Relaxed structures from a DFT study of an O vacancy near the interface of amorphous SiO2 on amorphous InGaZnO4

They can include metastable forms and reference structures, such as a clean host or a free molecule. Learned potentials proposed many of the starting structures, and made any amorphous part.

A periodic cell (Ga20In20O149Si35Zn20, charge +2), relaxed in r2SCAN:
244
Lattice="11 0 0 0 11 0 0 0 26.3236" pbc="T T T"
O 4.828 10.258 0.015
Si 9.349 10.034 0.1
O 7.659 9.931 0.197
O 9.818 0.511 0.368
O 6.784 1.853 0.353
O 4.705 3.688 0.53
O 1.593 7.469 0.516
Zn 8.902 2.107 0.568
Zn 0.492 5.779 0.608
Ga 6.322 0.134 0.738
O 2.212 2.499 0.76
O 2.186 10.431 0.823
In 5.445 5.733 0.89
O 9.584 6.005 0.997
O 6.687 7.401 1.127
O 10.04 9.011 1.176
In 8.657 7.548 1.904
Ga 0.946 8.704 1.916
Zn 3.017 3.88 2.011
O 9.086 3.213 2.137
In 1.919 0.991 2.217
O 1.086 4.722 2.212
O 6.057 10.791 2.5
O 4.332 5.383 2.653
Zn 4.621 9.392 2.736
O 2.729 8.457 2.844
Ga 10.712 3.599 2.863
O 10.975 7.458 3.082
O 0.755 10.25 3.13
O 6.029 2.847 3.176
O 0.474 2.012 3.353
Zn 7.881 2.465 3.4
O 3.519 10.938 3.376
O 3.163 2.55 3.481
Zn 3.693 6.981 3.724
O 8.168 8.557 3.659
Ga 5.583 4.519 3.793
O 7.046 5.634 3.887
Zn 0.809 5.894 3.915
Zn 7.417 10.3 3.871
In 5.038 1.23 4.028
O 8.561 0.849 4.228
Ga 2.243 9.84 4.172
O 5.153 8.222 4.271
O 10.375 4.5 4.512
In 10.637 0.63 4.689
In 9.957 8.162 4.772
O 2.439 6.136 4.916
Zn 6.848 7.412 4.858
Ga 2.558 2.221 5.198
O 6.184 10.924 5.298
O 1.74 0.584 5.442
In 8.429 4.937 5.351
O 4.804 4.634 5.466
O 7.278 3.195 5.624
O 2.685 9.017 5.716
O 10.608 9.822 5.718
O 8.587 6.951 5.845
O 4.266 1.922 5.947
Zn 5.031 9.332 5.974
O 0.186 6.959 6.075
O 1.865 3.574 6.321
Ga 3.175 5.01 6.278
In 7.865 1.254 6.354
O 10.042 1.879 6.351
Zn 10.851 3.653 6.364
Ga 1.88 7.534 6.478
Ga 5.666 3.56 6.756
O 6.239 7.998 6.957
O 9.418 4.785 7.324
In 2.036 10.499 7.284
O 3.002 6.414 7.433
O 8.229 10.54 7.449
Ga 10.006 6.632 7.503
Zn 10.075 9.809 7.575
O 4.255 10.218 7.559
Ga 4.532 1.039 7.684
O 6.157 1.925 7.689
O 6.56 4.91 7.802
O 3.994 3.936 7.895
Ga 7.542 8.893 7.89
O 1.49 8.616 8.106
O 2.747 1.317 8.268
O 9.219 8.133 8.273
O 0.305 0.018 8.428
Zn 10.3 1.653 8.362
Ga 2.352 3.109 8.396
Zn 5.697 6.675 8.352
O 8.461 2.269 8.637
Ga 8.002 4.085 8.656
O 0.515 3.252 8.77
O 0.357 6.174 8.794
In 2.282 7.03 9.365
O 4.348 7.708 9.428
Ga 6.798 1.601 9.562
O 6.862 9.244 9.59
O 5.037 0.788 9.682
Ga 10.81 4.699 9.701
In 4.76 9.69 9.711
Zn 4.803 4.182 9.763
Zn 0.775 9.657 9.901
O 8.967 4.946 10.008
O 3.073 3.114 10.245
O 6.562 3.4 10.181
O 6.365 6.334 10.367
O 2.688 10.129 10.421
O 3.541 5.628 10.528
In 2.966 1.134 10.683
O 10.241 10.495 10.834
In 8.3 9.832 10.918
O 7.523 0.859 11.128
Ga 7.993 6.083 11.124
O 1.348 8.079 11.054
Ga 4.806 6.875 11.226
O 0.649 4.986 11.336
O 9.65 2.632 11.571
Zn 2.498 4.366 11.586
O 9.102 7.427 11.651
Ga 10.487 1.008 11.874
O 4.74 8.702 11.887
O 1.276 1.568 12.046
In 7.587 2.889 12.072
In 0.177 6.948 12.336
O 3.78 0.347 12.48
In 2.705 9.211 12.515
Zn 10.807 3.774 12.633
O 7.524 5.098 12.703
O 5.575 2.476 12.839
O 7.561 9.544 12.861
O 4.566 6.132 12.993
O 9.891 0.058 13.446
Si 4.844 1.107 13.415
O 2.127 7.165 13.426
Ga 5.744 9.095 13.444
O 2.778 4.431 13.529
Zn 8.579 8.026 13.528
Zn 7.844 0.296 13.676
O 10.538 5.421 13.674
Si 3.186 6.037 13.835
O 6.6 7.439 13.848
O 10.467 8.413 13.763
O 1.356 10.291 13.853
O 5.904 0.025 13.957
In 1.758 1.462 14.148
O 8.2 2.152 14.065
O 10.888 2.55 14.137
Si 7.04 5.892 14.105
Si 10.801 9.92 14.203
In 4.708 3.757 14.361
O 4.095 9.113 14.502
O 3.889 1.824 14.562
O 8.456 6.353 14.898
Si 9.507 2.511 14.989
O 6.231 4.873 15.011
Si 9.788 5.434 15.096
O 3.522 5.901 15.46
O 9.264 3.996 15.573
O 10.353 10.038 15.77
Si 3.962 9.604 16.041
O 1.629 1.929 16.133
O 10.755 6.019 16.236
O 9.651 1.531 16.259
O 2.769 10.624 16.376
O 5.362 10.223 16.529
O 7.845 10.738 16.493
Si 9.445 0.001 16.697
O 4.354 3.809 16.774
Si 3.446 5.179 16.906
O 6.094 1.729 17.139
O 3.721 8.349 17.053
Si 6.455 0.135 17.238
Si 2.32 0.976 17.189
O 1.925 4.802 17.291
Si 0.505 5.548 17.564
Si 4.862 2.584 17.787
O 3.625 1.584 17.968
O 4.088 6.083 18.114
O 0.901 6.978 18.248
O 9.834 10.757 18.24
O 1.322 0.59 18.404
Si 4.192 7.663 18.395
O 10.561 4.662 18.527
O 6.514 10.712 18.811
Si 10.882 0.638 19.112
O 5.535 8.226 19.103
O 10.197 2.098 19.219
O 5.344 3.263 19.174
O 2.946 8.066 19.584
Si 10.36 3.606 19.746
Si 1.381 7.31 19.715
Si 5.912 9.67 19.87
O 0.422 8.366 20.417
O 4.423 10.076 20.418
O 3.159 3.777 20.457
Si 4.761 3.84 20.572
O 1.701 6.016 20.565
O 0.096 10.984 20.576
O 0.674 3.594 20.659
O 9.131 4.059 20.711
O 5.107 5.421 20.79
Si 3.493 8.93 21.028
Si 1.889 4.497 21.116
O 6.8 9.611 21.198
Si 0.633 9.692 21.351
O 2.231 9.64 21.666
O 5.232 2.986 21.845
O 4.151 7.722 21.848
Si 5.046 6.367 22.105
Si 8.921 3.883 22.315
O 6.55 6.827 22.364
O 7.715 2.865 22.591
O 1.99 4.662 22.7
Si 6.847 10.265 22.726
O 6.151 0.731 22.754
O 8.947 7.925 22.814
O 10.926 9.59 22.763
Si 6.232 2.33 22.939
O 10.297 3.405 23.002
O 8.436 10.503 22.997
O 8.576 5.31 23.058
Si 7.894 6.787 23.231
O 4.418 5.516 23.338
Si 9.48 9.347 23.412
O 6.189 9.274 23.792
Si 2.958 5.04 23.929
O 5.799 2.78 24.439
Si 10.659 3.411 24.593
O 2.397 6.36 24.685
O 0.815 2.313 24.842
O 3.016 3.692 24.822
O 7.602 6.874 24.823
O 9.683 9.327 24.996
O 3.074 0.918 25.142
O 2.878 9.076 25.07
O 10.985 4.9 25.191
O 9.21 3.135 25.305
Si 2.314 2.35 25.468
In 8.761 5.221 25.646
In 6.224 8.423 25.648
Si 2.791 7.565 25.708
Si 3.218 10.46 25.902
Si 5.99 3.152 26.019
O 6.906 4.502 26.206
O 4.344 7.241 26.168

A periodic cell (Ga20In20O149Si35Zn20, charge +2), relaxed in r2SCAN:
244
Lattice="11 0 0 0 11 0 0 0 26.3236" pbc="T T T"
O 7.649 9.953 0.146
Si 9.345 10.066 0.086
O 4.787 10.278 0.057
O 9.789 0.533 0.441
O 6.753 1.879 0.44
O 1.556 7.471 0.531
Zn 8.874 2.131 0.636
O 4.655 3.716 0.586
Zn 0.456 5.776 0.612
Ga 6.318 0.139 0.745
O 2.161 2.499 0.753
O 2.135 10.423 0.834
In 5.418 5.775 0.926
O 9.55 6.02 1.007
O 10.017 9.011 1.148
O 6.64 7.461 1.176
In 8.636 7.571 1.915
Ga 0.929 8.717 1.913
Zn 3.021 3.874 1.994
In 1.909 0.998 2.221
O 9.08 3.237 2.198
O 1.085 4.737 2.221
O 6.08 10.772 2.506
O 4.335 5.398 2.69
Zn 4.639 9.374 2.72
O 2.724 8.451 2.846
Ga 10.717 3.618 2.896
O 10.967 7.478 3.097
O 6.037 2.851 3.199
O 0.746 10.247 3.154
O 0.482 2.026 3.37
O 3.529 10.928 3.35
O 3.172 2.539 3.459
Zn 7.889 2.484 3.475
Zn 3.69 6.986 3.745
O 8.179 8.548 3.697
Ga 5.592 4.523 3.808
O 7.056 5.639 3.936
Zn 0.828 5.92 3.913
Zn 7.425 10.293 3.888
In 5.051 1.213 4.018
Ga 2.262 9.832 4.159
O 8.569 0.838 4.257
O 5.153 8.221 4.272
O 10.392 4.536 4.539
In 10.653 0.624 4.69
In 9.981 8.185 4.803
Zn 6.85 7.409 4.886
O 2.44 6.152 4.954
Ga 2.576 2.223 5.179
O 6.182 10.904 5.305
O 1.763 0.581 5.423
In 8.437 4.951 5.402
O 4.804 4.609 5.472
O 7.308 3.181 5.633
O 2.685 9.026 5.726
O 10.589 9.848 5.785
O 4.278 1.902 5.936
O 8.622 6.97 5.903
Zn 5.033 9.322 5.969
O 0.213 7.018 6.13
O 10.091 1.885 6.339
O 1.898 3.565 6.31
Ga 3.19 4.999 6.293
In 7.91 1.248 6.374
Zn 10.89 3.668 6.364
Ga 1.92 7.538 6.518
Ga 5.674 3.539 6.762
O 6.225 7.953 6.942
In 2.034 10.511 7.259
O 9.455 4.784 7.351
O 3.039 6.402 7.461
Ga 10.006 6.656 7.523
O 8.191 10.532 7.505
O 4.28 10.177 7.585
Ga 4.551 0.999 7.657
O 6.168 1.868 7.674
O 6.6 4.928 7.738
Zn 10.058 9.851 7.653
O 4.029 3.922 7.907
Ga 7.529 8.853 7.86
O 1.609 8.639 8.191
O 2.798 1.272 8.275
Zn 10.371 1.672 8.34
O 9.217 8.153 8.33
Ga 2.404 3.058 8.414
Zn 5.694 6.64 8.381
O 0.353 0.024 8.461
O 8.505 2.214 8.565
Ga 7.992 4.04 8.635
O 0.566 3.267 8.73
O 0.357 6.196 8.814
In 2.311 6.963 9.399
Ga 6.871 1.468 9.511
O 4.368 7.659 9.512
O 6.83 9.114 9.573
O 5.098 0.723 9.746
Ga 10.787 4.684 9.655
In 4.758 9.643 9.71
Zn 4.855 4.126 9.804
Zn 0.935 9.643 9.927
O 6.643 3.323 9.99
O 8.95 4.899 10.007
O 3.136 3.082 10.228
O 6.329 6.201 10.453
O 3.548 5.588 10.607
O 2.844 10.143 10.736
In 8.375 9.518 10.842
O 10.284 10.291 10.774
In 3.126 1.158 10.874
O 7.716 0.695 11.046
O 1.423 8.041 11.082
Ga 7.95 5.914 11.242
O 0.616 4.974 11.289
Ga 4.803 6.798 11.315
O 9.775 2.584 11.389
Zn 2.462 4.284 11.558
O 9.059 7.344 11.632
Ga 10.492 0.902 11.668
In 7.767 2.859 11.825
O 1.214 1.567 11.883
O 4.735 8.525 12.102
In 0.23 6.881 12.298
O 5.722 2.566 12.386
Zn 10.822 3.749 12.581
O 7.526 4.822 12.701
In 2.657 9.023 12.69
O 7.487 9.325 12.816
O 3.602 1.121 12.977
Zn 7.844 0.284 13.241
O 4.589 5.813 13.173
O 9.859 0.055 13.282
O 2.189 6.964 13.414
Si 5.079 1.556 13.519
O 2.439 4.255 13.46
Zn 8.715 8.043 13.473
O 10.322 5.47 13.573
Ga 5.67 9.281 13.567
O 5.92 0.158 13.654
O 10.575 8.449 13.67
O 1.347 10.386 13.799
In 1.78 1.669 13.946
O 8.165 2.126 13.9
In 5.829 4.206 13.907
Si 3.083 5.691 13.908
Si 10.804 9.992 14.107
O 10.832 2.635 14.151
O 3.939 9.358 14.496
O 5.05 2.514 14.805
Si 9.386 2.546 14.89
O 6.376 8.078 14.884
Si 9.729 5.435 15.05
O 8.571 6.689 15.076
Si 6.96 6.694 15.244
O 9.004 4.056 15.414
O 3.341 5.698 15.52
O 6.284 5.367 15.623
O 10.268 10.104 15.645
O 2.142 2.094 15.866
Si 3.883 9.748 16.073
O 9.552 1.597 16.183
O 10.814 5.801 16.163
O 5.265 10.502 16.404
O 2.618 10.618 16.541
O 7.812 10.712 16.537
Si 9.396 0.053 16.624
Si 3.395 5.048 16.993
O 3.838 8.425 17.019
Si 2.406 1.144 17.109
O 4.429 3.843 17.094
Si 6.437 0.175 17.265
O 6.246 1.778 17.362
O 1.879 4.656 17.453
Si 0.476 5.443 17.579
Si 4.943 2.571 17.936
O 3.717 1.519 18.001
O 3.94 6.128 18.118
O 9.907 10.832 18.136
O 1.179 1.156 18.158
O 0.821 6.925 18.188
Si 4.121 7.679 18.383
O 10.431 4.658 18.532
O 6.432 10.589 18.785
Si 10.871 0.805 19.003
O 5.454 8.165 19.172
O 9.999 2.13 19.326
O 5.372 3.104 19.413
O 2.846 8.093 19.537
Si 1.282 7.327 19.649
Si 10.239 3.647 19.795
Si 5.824 9.63 19.9
O 0.314 8.416 20.294
O 0.307 0.054 20.369
O 3.09 3.854 20.438
O 4.332 10.052 20.434
O 1.577 6.071 20.57
O 0.587 3.641 20.665
Si 4.684 3.81 20.678
O 9.037 4.15 20.767
O 5.117 5.375 20.856
Si 3.407 8.886 21.017
Si 1.81 4.548 21.105
O 6.706 9.629 21.235
Si 0.58 9.735 21.227
O 2.133 9.542 21.685
O 4.08 7.677 21.817
O 4.997 3.004 22.034
Si 5.011 6.361 22.131
Si 8.809 3.919 22.359
O 6.501 6.864 22.41
O 7.555 2.946 22.596
O 10.755 9.745 22.575
O 1.946 4.703 22.692
O 6.041 0.757 22.791
Si 6.722 10.285 22.761
O 8.896 7.968 22.862
Si 6.105 2.352 23.012
O 10.176 3.387 23.028
O 8.518 5.343 23.142
O 8.299 10.538 23.065
Si 7.841 6.832 23.282
O 4.378 5.541 23.384
Si 9.415 9.426 23.388
O 6.051 9.29 23.814
Si 2.911 5.045 23.935
O 5.75 2.765 24.539
Si 10.587 3.401 24.609
O 2.348 6.353 24.716
O 0.756 2.309 24.833
O 2.963 3.686 24.817
O 7.555 6.921 24.876
O 9.749 9.446 24.955
O 3.018 0.911 25.149
O 2.848 9.075 25.088
O 10.929 4.891 25.199
O 9.15 3.133 25.351
Si 2.257 2.346 25.462
In 8.716 5.231 25.661
Si 2.753 7.564 25.724
In 6.165 8.448 25.669
Si 3.177 10.461 25.917
Si 5.95 3.167 26.1
O 4.305 7.25 26.191
O 6.864 4.525 26.266

A periodic cell (Ga20In20O149Si35Zn20, charge +1, net moment 1 μB), relaxed in r2SCAN:
244
Lattice="11 0 0 0 11 0 0 0 26.3236" pbc="T T T"
Si 9.349 10.026 0.105
O 7.661 9.939 0.189
O 9.826 0.506 0.337
O 6.799 1.859 0.346
O 4.708 3.682 0.529
O 1.589 7.483 0.515
Zn 8.917 2.102 0.576
Zn 0.501 5.784 0.621
Ga 6.329 0.143 0.744
O 2.212 2.513 0.764
O 2.211 10.459 0.824
In 5.442 5.736 0.904
O 9.597 6.008 1.01
O 6.7 7.396 1.128
O 10.03 9.011 1.19
In 8.661 7.535 1.945
Ga 0.934 8.695 1.943
Zn 3.009 3.891 2.031
O 9.088 3.22 2.133
In 1.929 0.999 2.23
O 1.089 4.73 2.221
O 6.062 10.796 2.501
O 4.328 5.383 2.661
Zn 4.627 9.393 2.751
Ga 10.712 3.603 2.869
O 2.712 8.457 2.854
O 10.958 7.455 3.098
O 0.757 10.256 3.131
O 6.033 2.859 3.176
O 0.467 2.011 3.347
Zn 7.886 2.472 3.409
O 3.526 10.937 3.384
O 3.164 2.551 3.489
Zn 3.69 6.985 3.729
O 8.165 8.557 3.691
Ga 5.592 4.53 3.802
O 7.056 5.647 3.895
Zn 0.803 5.897 3.94
Zn 7.417 10.303 3.882
In 5.044 1.239 4.034
O 8.566 0.851 4.229
Ga 2.242 9.846 4.181
O 5.15 8.221 4.271
O 10.38 4.5 4.521
In 10.64 0.635 4.702
In 9.956 8.169 4.802
O 2.441 6.141 4.927
Zn 6.844 7.413 4.885
Ga 2.57 2.231 5.213
O 6.18 10.927 5.304
O 1.75 0.594 5.445
In 8.434 4.938 5.365
O 4.813 4.643 5.476
O 7.278 3.195 5.633
O 2.702 9.023 5.725
O 10.655 9.821 5.732
O 8.595 6.95 5.884
O 4.279 1.933 5.961
Zn 5.023 9.336 5.976
O 0.194 6.957 6.094
O 1.871 3.581 6.335
Ga 3.182 5.017 6.288
In 7.861 1.252 6.359
O 10.039 1.882 6.364
Zn 10.855 3.653 6.376
Ga 1.887 7.543 6.489
Ga 5.67 3.56 6.768
O 6.234 7.991 6.948
O 9.422 4.776 7.347
In 2.047 10.509 7.288
O 3.013 6.422 7.442
O 8.246 10.522 7.417
Ga 10.004 6.631 7.521
Zn 10.09 9.809 7.584
O 4.266 10.226 7.574
Ga 4.549 1.046 7.699
O 6.171 1.928 7.714
O 6.564 4.906 7.824
O 4.001 3.944 7.906
Ga 7.546 8.885 7.874
O 1.504 8.622 8.119
O 2.765 1.323 8.285
O 9.224 8.139 8.303
O 0.32 0.026 8.431
Zn 10.307 1.655 8.373
Ga 2.359 3.116 8.409
Zn 5.689 6.672 8.35
O 8.469 2.255 8.681
Ga 8.01 4.077 8.672
O 0.523 3.249 8.791
O 0.356 6.177 8.814
In 2.287 7.025 9.377
O 4.352 7.707 9.44
Ga 6.819 1.586 9.609
O 6.865 9.258 9.571
O 5.059 0.788 9.715
Ga 10.813 4.697 9.717
In 4.768 9.689 9.713
Zn 4.814 4.189 9.77
Zn 0.798 9.658 9.897
O 8.968 4.945 10.034
O 6.572 3.397 10.204
O 3.089 3.122 10.258
O 6.369 6.343 10.383
O 2.703 10.136 10.436
O 3.549 5.633 10.552
In 2.978 1.142 10.693
O 10.264 10.489 10.829
In 8.345 9.757 10.889
Ga 7.998 6.102 11.13
O 1.359 8.084 11.068
O 7.562 0.846 11.196
Ga 4.809 6.881 11.239
O 0.659 4.994 11.35
O 9.667 2.649 11.571
Zn 2.504 4.367 11.598
O 9.106 7.452 11.651
Ga 10.495 1.015 11.852
O 4.74 8.701 11.905
O 1.279 1.591 12.052
In 7.607 2.943 12.074
In 0.184 6.954 12.342
O 3.764 0.367 12.513
In 2.704 9.22 12.519
Zn 10.835 3.768 12.643
O 7.522 5.137 12.726
O 5.58 2.484 12.84
O 7.554 9.522 12.825
O 4.576 6.132 13.02
O 9.892 0.073 13.427
Si 4.85 1.118 13.431
O 2.129 7.169 13.446
Zn 7.832 0.346 13.464
O 2.779 4.438 13.549
Zn 8.579 8.043 13.546
Ga 5.751 9.11 13.45
O 10.531 5.424 13.676
O 10.468 8.425 13.766
O 5.922 0.033 13.946
Si 3.188 6.044 13.851
O 6.597 7.465 13.913
O 1.355 10.305 13.864
O 8.199 2.166 14.05
In 1.771 1.47 14.149
Si 7.041 5.916 14.136
O 10.894 2.556 14.158
Si 10.794 9.939 14.194
In 4.726 3.775 14.343
O 4.097 9.133 14.515
O 3.911 1.838 14.591
O 8.466 6.366 14.922
Si 9.498 2.511 14.985
O 6.238 4.886 15.037
Si 9.789 5.432 15.099
O 3.517 5.917 15.481
O 9.258 3.997 15.577
O 10.345 10.051 15.762
Si 3.962 9.618 16.05
O 1.635 1.936 16.142
O 10.77 6.007 16.237
O 9.627 1.537 16.262
O 2.761 10.624 16.399
O 5.352 10.252 16.544
O 7.845 10.718 16.546
Si 9.439 0.005 16.697
O 4.365 3.822 16.789
Si 3.454 5.187 16.918
O 3.731 8.359 17.062
Si 2.33 0.988 17.197
O 6.114 1.746 17.152
Si 6.457 0.148 17.254
O 1.936 4.803 17.316
Si 0.513 5.547 17.568
Si 4.876 2.595 17.791
O 3.642 1.591 17.969
O 4.093 6.094 18.129
O 9.863 10.759 18.234
O 0.899 6.982 18.251
O 1.344 0.617 18.429
Si 4.196 7.673 18.403
O 10.565 4.664 18.533
O 6.492 10.737 18.834
Si 10.895 0.643 19.115
O 5.535 8.238 19.117
O 10.2 2.099 19.228
O 5.352 3.27 19.183
O 2.945 8.075 19.59
Si 1.383 7.315 19.716
Si 10.364 3.607 19.75
Si 5.908 9.683 19.886
O 0.421 8.366 20.422
O 4.42 10.082 20.442
O 3.164 3.778 20.468
Si 4.767 3.843 20.579
O 1.708 6.018 20.561
O 0.098 10.984 20.58
O 0.68 3.599 20.663
O 9.134 4.056 20.712
O 5.111 5.424 20.797
Si 3.49 8.93 21.04
Si 1.893 4.502 21.122
O 6.805 9.616 21.206
Si 0.63 9.692 21.358
O 2.227 9.637 21.676
O 5.241 2.985 21.848
O 4.148 7.72 21.854
Si 5.05 6.37 22.113
Si 8.924 3.883 22.317
O 6.552 6.833 22.367
O 7.723 2.857 22.59
O 1.991 4.678 22.703
Si 6.85 10.263 22.737
O 6.154 0.73 22.76
O 8.949 7.925 22.807
O 10.923 9.591 22.769
Si 6.238 2.33 22.945
O 10.301 3.41 23.004
O 8.574 5.311 23.042
O 8.438 10.502 23.01
Si 7.897 6.786 23.234
O 4.42 5.519 23.343
Si 9.479 9.34 23.422
O 6.191 9.267 23.793
Si 2.955 5.058 23.937
O 5.803 2.785 24.439
Si 10.664 3.423 24.598
O 2.399 6.388 24.675
O 0.823 2.326 24.839
O 3.014 3.713 24.828
O 7.613 6.874 24.823
O 9.684 9.305 25.003
O 3.083 0.939 25.134
O 2.882 9.096 25.072
O 10.992 4.913 25.189
O 9.217 3.143 25.311
Si 2.319 2.365 25.476
In 8.764 5.226 25.672
Si 2.791 7.585 25.714
In 6.228 8.428 25.662
Si 3.231 10.482 25.901
Si 5.995 3.155 26.023
O 6.903 4.511 26.197
O 4.342 7.252 26.173
O 4.844 10.278 26.316

A periodic cell (Ga20In20O149Si35Zn20, charge +1, net moment 1 μB), relaxed in r2SCAN:
244
Lattice="11 0 0 0 11 0 0 0 26.3236" pbc="T T T"
O 4.799 10.295 0.019
O 7.646 9.96 0.13
Si 9.34 10.057 0.082
O 9.793 0.529 0.404
O 6.761 1.884 0.427
O 1.548 7.481 0.521
Zn 8.881 2.124 0.641
O 4.652 3.711 0.576
Zn 0.461 5.776 0.615
Ga 6.318 0.146 0.741
O 2.156 2.509 0.744
O 2.154 10.447 0.822
In 5.413 5.777 0.931
O 9.558 6.019 1.007
O 6.651 7.453 1.166
O 10.005 9.009 1.152
In 8.641 7.555 1.945
Ga 0.913 8.704 1.931
Zn 3.008 3.883 2.001
In 1.91 1.003 2.22
O 9.069 3.242 2.189
O 1.08 4.742 2.219
O 6.077 10.772 2.496
O 4.321 5.396 2.684
Zn 4.636 9.373 2.729
O 2.699 8.449 2.846
Ga 10.707 3.621 2.893
O 10.94 7.472 3.102
O 0.739 10.25 3.143
O 6.029 2.86 3.183
O 3.527 10.925 3.345
O 0.465 2.022 3.351
O 3.161 2.537 3.452
Zn 7.882 2.494 3.484
Zn 3.676 6.987 3.742
O 8.171 8.55 3.713
Ga 5.59 4.531 3.804
O 7.056 5.649 3.928
Zn 0.81 5.919 3.93
Zn 7.417 10.296 3.892
In 5.048 1.22 4.011
O 8.566 0.838 4.25
Ga 2.252 9.839 4.16
O 5.141 8.215 4.262
O 10.385 4.534 4.537
In 10.648 0.626 4.689
In 9.971 8.191 4.824
Zn 6.838 7.409 4.897
O 2.432 6.153 4.953
Ga 2.573 2.23 5.179
O 6.166 10.905 5.298
O 1.763 0.585 5.411
In 8.43 4.955 5.408
O 4.802 4.616 5.468
O 7.302 3.179 5.621
O 2.689 9.028 5.722
O 10.629 9.847 5.791
O 4.277 1.913 5.931
O 8.617 6.973 5.924
Zn 5.018 9.323 5.962
O 0.21 7.012 6.137
O 10.088 1.884 6.34
O 1.892 3.571 6.307
Ga 3.186 5.003 6.292
In 7.904 1.248 6.372
Zn 10.884 3.668 6.367
Ga 1.917 7.544 6.52
Ga 5.669 3.537 6.756
O 6.211 7.949 6.928
In 2.022 10.515 7.254
O 9.452 4.779 7.358
O 3.045 6.408 7.459
Ga 10.001 6.655 7.535
O 8.197 10.512 7.465
O 4.273 10.181 7.582
Ga 4.544 1.003 7.651
O 6.163 1.866 7.674
O 6.599 4.924 7.732
Zn 10.059 9.846 7.654
Ga 7.524 8.844 7.846
O 4.025 3.926 7.905
O 1.61 8.639 8.191
O 2.793 1.276 8.267
Zn 10.366 1.67 8.343
O 9.212 8.153 8.348
Ga 2.4 3.06 8.418
Zn 5.678 6.633 8.363
O 0.349 0.023 8.469
O 8.498 2.206 8.569
Ga 7.99 4.038 8.636
O 0.562 3.263 8.734
O 0.354 6.195 8.824
In 2.312 6.958 9.401
Ga 6.863 1.469 9.517
O 4.369 7.656 9.513
O 6.823 9.13 9.555
Ga 10.786 4.679 9.66
In 4.752 9.647 9.697
O 5.092 0.73 9.753
Zn 4.852 4.133 9.8
Zn 0.943 9.643 9.927
O 6.639 3.325 9.995
O 8.949 4.886 10.019
O 3.136 3.082 10.231
O 6.338 6.207 10.457
O 3.554 5.588 10.62
O 2.845 10.145 10.741
In 8.384 9.499 10.818
O 10.295 10.281 10.791
In 3.136 1.159 10.882
O 7.718 0.696 11.055
O 1.428 8.039 11.087
Ga 7.954 5.913 11.248
O 0.619 4.968 11.295
Ga 4.81 6.804 11.309
O 9.781 2.577 11.399
Zn 2.464 4.283 11.563
O 9.074 7.336 11.634
Ga 10.501 0.896 11.669
In 7.772 2.866 11.822
O 1.22 1.572 11.895
O 4.734 8.522 12.112
In 0.23 6.878 12.296
O 5.728 2.563 12.398
Zn 10.828 3.74 12.585
O 7.531 4.823 12.713
In 2.656 9.02 12.687
O 7.487 9.32 12.806
O 3.609 1.119 12.992
Zn 7.846 0.285 13.2
O 4.59 5.811 13.191
O 9.867 0.06 13.295
O 2.184 6.957 13.427
Si 5.088 1.554 13.531
O 2.443 4.247 13.47
Zn 8.719 8.045 13.465
O 10.326 5.463 13.578
Ga 5.679 9.28 13.563
O 5.929 0.156 13.67
O 10.578 8.449 13.682
O 1.353 10.387 13.817
O 8.169 2.122 13.905
In 5.833 4.207 13.909
Si 3.082 5.687 13.913
In 1.784 1.67 13.951
Si 10.808 9.993 14.113
O 10.838 2.639 14.169
O 3.943 9.36 14.502
O 5.059 2.511 14.819
Si 9.386 2.543 14.893
O 6.38 8.087 14.9
Si 9.725 5.431 15.05
O 8.573 6.687 15.081
Si 6.96 6.696 15.245
O 9.003 4.052 15.425
O 3.331 5.697 15.531
O 6.282 5.372 15.634
O 10.277 10.103 15.656
O 2.147 2.086 15.878
Si 3.888 9.744 16.074
O 9.55 1.599 16.194
O 10.814 5.797 16.164
O 5.264 10.504 16.418
O 7.817 10.707 16.549
Si 9.4 0.053 16.626
O 2.623 10.607 16.563
Si 3.393 5.046 16.998
O 3.847 8.417 17.018
Si 2.413 1.135 17.118
O 4.427 3.84 17.103
Si 6.442 0.175 17.267
O 6.253 1.778 17.369
O 1.879 4.654 17.468
Si 0.476 5.444 17.577
Si 4.947 2.568 17.938
O 3.724 1.514 18.012
O 3.94 6.123 18.128
O 9.91 10.831 18.142
O 1.189 1.149 18.174
O 0.822 6.929 18.183
Si 4.129 7.675 18.382
O 10.431 4.664 18.535
O 6.437 10.591 18.79
Si 10.874 0.802 19.007
O 5.459 8.163 19.174
O 10.005 2.131 19.326
O 5.377 3.103 19.415
O 2.85 8.097 19.534
Si 1.288 7.33 19.643
Si 10.241 3.649 19.794
Si 5.831 9.628 19.9
O 0.319 8.418 20.292
O 0.302 0.054 20.379
O 3.091 3.851 20.434
O 4.34 10.05 20.437
O 1.583 6.072 20.56
O 0.589 3.646 20.665
Si 4.685 3.806 20.678
O 9.035 4.146 20.762
O 5.117 5.37 20.857
Si 3.411 8.885 21.015
Si 1.814 4.552 21.101
O 6.717 9.624 21.231
Si 0.583 9.733 21.23
O 2.138 9.545 21.681
O 4.081 7.674 21.812
O 4.993 2.995 22.031
Si 5.014 6.36 22.131
Si 8.806 3.917 22.355
O 6.504 6.864 22.401
O 7.552 2.943 22.586
O 10.763 9.734 22.581
O 1.95 4.715 22.685
O 6.049 0.75 22.782
O 8.898 7.964 22.844
Si 6.732 10.279 22.759
Si 6.105 2.346 23.01
O 10.173 3.384 23.023
O 8.517 5.343 23.125
O 8.309 10.534 23.058
Si 7.844 6.83 23.276
O 4.381 5.542 23.383
Si 9.418 9.415 23.388
O 6.063 9.279 23.805
Si 2.909 5.058 23.935
O 5.747 2.758 24.532
Si 10.587 3.406 24.606
O 2.348 6.374 24.7
O 0.76 2.317 24.818
O 2.96 3.7 24.811
O 7.562 6.922 24.866
O 9.744 9.422 24.954
O 3.022 0.927 25.127
O 2.848 9.089 25.077
O 10.932 4.898 25.186
O 9.154 3.136 25.35
Si 2.257 2.356 25.456
In 8.714 5.233 25.674
Si 2.75 7.58 25.721
In 6.169 8.451 25.674
Si 3.186 10.479 25.904
Si 5.948 3.167 26.095
O 6.854 4.531 26.242
O 4.3 7.258 26.187
